Relaxed structures from a DFT study of gaseous PbO; name: lead monoxide

They can include metastable forms and fragments. An ion may have rearranged or come apart. Learned potentials proposed many of the starting structures.

The neutral form of PbO (1 O and 1 Pb atoms, singlet), relaxed in ωB97X-D3(BJ):
2
pbc="F F F"
Pb 0.345 -0.549 -0.69
O -0.345 0.549 0.69

The cation of PbO (1 O and 1 Pb atoms, charge +1, doublet), relaxed in ωB97X-D3(BJ):
2
pbc="F F F"
Pb 0.363 -0.597 -0.758
O -0.363 0.597 0.758

The anion of PbO (1 O and 1 Pb atoms, charge -1, doublet), relaxed in ωB97X-D3(BJ):
2
pbc="F F F"
Pb 0.344 -0.566 -0.72
O -0.344 0.566 0.72
